Relaxed structures: CaZr0.5Ge0.5O3/Ba0.5Sr0.5TiO3 on CaZr0.5Ge0.5O3(001)

Each layer is strained to the substrate's lattice, and an alloy is one ordered cell. In a superlattice, the layers' middles were held while the interfaces relaxed.

Bulk CaZr0.5Ge0.5O3, strained in its (001) plane, started from a⁻a⁻c⁺ tilts (CaZr0.5Ge0.5O3), relaxed in r2SCAN:
{"group": "P2_1/c", "cell": {"a": 5.471, "b": 5.471, "c": 9.458, "beta": 124.99}, "sites": [["Ca", "4e", 0.2389, 0.5399, 0.2476], ["Ge", "2a", 0, 0, 0], ["O", "4e", 0.1517, 0.719, 0.9567], ["O", "4e", 0.2351, 0.1983, 0.9565], ["O", "4e", 0.3205, 0.5216, 0.738], ["Zr", "2d", 0.5, 0, 0.5]]}

Bulk CaZr0.5Ge0.5O3, strained in its (001) plane, started from a⁻a⁻c⁻ tilts (CaZr0.5Ge0.5O3), relaxed in r2SCAN:
{"group": "P-1", "cell": {"a": 5.461, "b": 5.471, "c": 5.471, "alpha": 90.0, "beta": 119.69, "gamma": 119.7}, "sites": [["Ca", "2i", 0.4882, 0.734, 0.2505], ["Ge", "1g", 0, 0.5, 0.5], ["O", "2i", 0.012, 0.3181, 0.794], ["O", "2i", 0.0847, 0.8273, 0.7333], ["O", "2i", 0.4772, 0.6939, 0.6885], ["Zr", "1a", 0, 0, 0]]}

Bulk Ba0.5Sr0.5TiO3, strained in its (001) plane, started from a⁻a⁻c⁻ tilts (Ba0.5Sr0.5TiO3), relaxed in r2SCAN:
{"group": "P2/c", "cell": {"a": 5.471, "b": 5.471, "c": 8.014, "beta": 90.0}, "sites": [["Ba", "2f", 0.5, 0.5, 0.25], ["O", "2e", 0, 0.4999, 0.75], ["O", "2f", 0.5, 0.0001, 0.75], ["O", "4g", 0.2461, 0.2461, 0.5], ["O", "4g", 0.2465, 0.2465, 0], ["Sr", "2e", 0, 0, 0.75], ["Ti", "2c", 0, 0.5, 0], ["Ti", "2d", 0.5, 0, 0]]}

A superlattice of the two layers (5 Ba, 13 Ca, 7 Ge, 72 O, 6 Sr, 11 Ti and 6 Zr atoms), relaxed in r2SCAN:
120
Lattice="5.471 0 0 0 5.471 0 -0.1519 0 47.2227" pbc="T T T"
Ge 2.767 2.757 0.013
O 4.1 1.351 0.115
O 4.198 4.012 0.135
O 2.615 2.73 1.914
O 0.079 0.002 2.005
Sr -0.002 2.732 2.003
Ba 2.736 5.463 1.976
O 1.352 1.382 4.024
O 4.12 1.393 3.955
Ti 2.726 2.734 4.011
O 1.341 4.07 4.021
O 4.112 4.079 3.953
Ti 0.007 5.47 3.958
Sr -0.002 2.735 6.001
O 2.754 2.735 5.984
O -0.014 5.469 6.012
Ba 2.736 5.47 5.999
Ti 0 0 8.015
O 1.347 1.388 8.015
O 4.123 1.388 8.015
Ti 2.736 2.736 8.015
O 1.348 4.083 8.015
O 4.124 4.083 8.015
O 0 0 10.018
Ba 2.736 0 10.018
Sr 0 2.735 10.018
O 2.735 2.735 10.018
Ti 0 0 12.022
O 1.347 1.388 12.022
O 4.123 1.388 12.022
Ti 2.735 2.736 12.022
O 1.348 4.083 12.022
O 4.124 4.083 12.022
O 0 0 14.026
Ba 2.735 0 14.026
Sr 0 2.736 14.026
O 2.736 2.736 14.026
O 1.344 1.383 16.006
O 1.331 4.08 15.998
Ti 0.007 5.468 16.02
O 4.123 1.397 16.064
Ti 2.723 2.737 16.052
O 4.111 4.091 16.055
Ba 2.739 0.009 18.038
Sr -0.012 2.735 17.991
O 2.63 2.751 18.037
O 0.07 5.46 18.035
O 4.094 1.331 19.928
O 4.229 3.997 19.914
Ti -0.023 0.051 20.024
Ti 2.765 2.796 20.098
O 1.352 1.408 20.17
O 1.495 4.189 20.251
Ca 2.734 0.177 21.938
Sr 0.03 2.81 21.923
O 5.138 5.46 21.947
O 2.999 2.62 22.029
O 1.703 4.29 23.637
O 1.231 1.627 23.74
Ge 2.719 2.731 23.964
Zr 0.022 5.445 23.985
O 3.821 1.216 24.245
O 4.257 3.804 24.243
O 2.295 2.872 25.818
Ca -0.058 2.505 25.924
Ca 2.768 5.271 25.864
O 0.42 0.09 26.014
O 3.916 1.079 27.502
O 4.385 3.924 27.52
Zr 2.709 2.741 27.849
Ge -0.033 5.466 27.855
O 1.032 1.537 28.172
O 1.492 4.384 28.196
O 4.974 5.357 29.694
Ca 2.641 0.22 29.808
Ca 0.007 2.952 29.766
O 3.143 2.615 29.881
O 1.155 1.651 31.389
O 1.613 4.273 31.391
Zr -0.058 0 31.726
Ge 2.677 2.736 31.726
O 3.742 1.198 32.061
O 4.199 3.82 32.063
O 2.214 2.853 33.57
Ca 2.713 5.253 33.645
Ca 5.353 2.517 33.681
O 0.381 0.118 33.756
O 3.867 1.085 35.264
O 4.325 3.934 35.265
Ge -0.082 0 35.6
Zr 2.654 2.736 35.6
O 0.983 1.537 35.936
O 1.44 4.386 35.937
O 4.926 5.353 37.444
Ca -0.046 2.954 37.519
Ca 2.594 0.218 37.556
O 3.093 2.618 37.631
O 1.108 1.652 39.145
O 1.565 4.273 39.15
Zr -0.107 0.003 39.484
Ge 2.63 2.736 39.483
O 3.69 1.198 39.822
O 4.151 3.82 39.826
O 2.173 2.851 41.336
Ca 2.666 5.254 41.426
O 0.316 0.12 41.52
Ca 5.3 2.526 41.468
O 3.81 1.072 43.082
O 4.284 3.937 43.09
Ge -0.111 0.001 43.377
Zr 2.587 2.725 43.371
O 0.899 1.57 43.693
O 1.421 4.424 43.685
O 4.982 5.388 45.272
Ca 2.575 0.116 45.395
O 2.934 2.671 45.397
Ca -0.127 2.89 45.408
O 1.217 1.43 47.032
O 1.327 4.133 47.01
Ti 5.285 0.029 47.16
